Relaxed surfaces of ZnSb3Hf2 (P-4m2)

Miller indices refer to the conventional cell with roughly a = 4.0 Å, c = 8.7 Å. A slab's termination, or an adsorbate's site, needn't be the most stable one. Unless it was free, the lattice is the bulk crystal's, which may come from another functional.

A (001) slab (2 Hf, 3 Sb and 1 Zn atoms), relaxed in r2SCAN:
6
Lattice="3.9299 0 0 0 3.9299 0 0 0 21.4496" pbc="T T F"
Sb 0 1.965 7.576
Hf 1.965 0 8.469
Zn 0 0 10.725
Sb 1.965 1.965 10.725
Hf 0 1.965 12.98
Sb 1.965 0 13.874

A (001) slab with H added as an adsorbate (1 H, 8 Hf, 12 Sb and 4 Zn atoms), relaxed in r2SCAN with the first 16 atoms held:
25
Lattice="7.8599 0 0 0 7.8599 0 0 0 21.4496" pbc="T T F"
Sb 0 1.965 6.326
Sb 3.93 1.965 6.326
Sb 0 5.895 6.326
Sb 3.93 5.895 6.326
Hf 1.965 0 7.219
Hf 5.895 0 7.219
Hf 1.965 3.93 7.219
Hf 5.895 3.93 7.219
Zn 0 0 9.475
Zn 3.93 0 9.475
Sb 1.965 1.965 9.475
Sb 5.895 1.965 9.475
Zn 0 3.93 9.475
Zn 3.93 3.93 9.475
Sb 1.965 5.895 9.475
Sb 5.895 5.895 9.475
H 0 0 11.128
Hf 0 1.86 11.783
Hf 3.93 1.943 11.763
Hf 3.93 5.917 11.763
Hf 0 6 11.783
Sb 1.931 3.93 12.527
Sb 5.929 3.93 12.527
Sb 2.048 0 12.925
Sb 5.812 0 12.925

A (001) slab with H added as an adsorbate (1 H, 8 Hf, 12 Sb and 4 Zn atoms), relaxed in r2SCAN with the first 16 atoms held:
25
Lattice="7.8599 0 0 0 7.8599 0 0 0 21.4496" pbc="T T F"
Sb 0 1.965 6.326
Sb 3.93 1.965 6.326
Sb 0 5.895 6.326
Sb 3.93 5.895 6.326
Hf 1.965 0 7.219
Hf 5.895 0 7.219
Hf 1.965 3.93 7.219
Hf 5.895 3.93 7.219
Zn 0 0 9.475
Zn 3.93 0 9.475
Sb 1.965 1.965 9.475
Sb 5.895 1.965 9.475
Zn 0 3.93 9.475
Zn 3.93 3.93 9.475
Sb 1.965 5.895 9.475
Sb 5.895 5.895 9.475
Hf 3.94 1.98 11.72
Hf 7.85 1.98 11.72
Hf 3.94 5.88 11.72
Hf 7.85 5.88 11.72
Sb 5.895 0 12.536
Sb 1.965 3.93 12.636
Sb 5.895 3.93 12.638
Sb 1.965 0 12.809
H 1.965 0 14.515
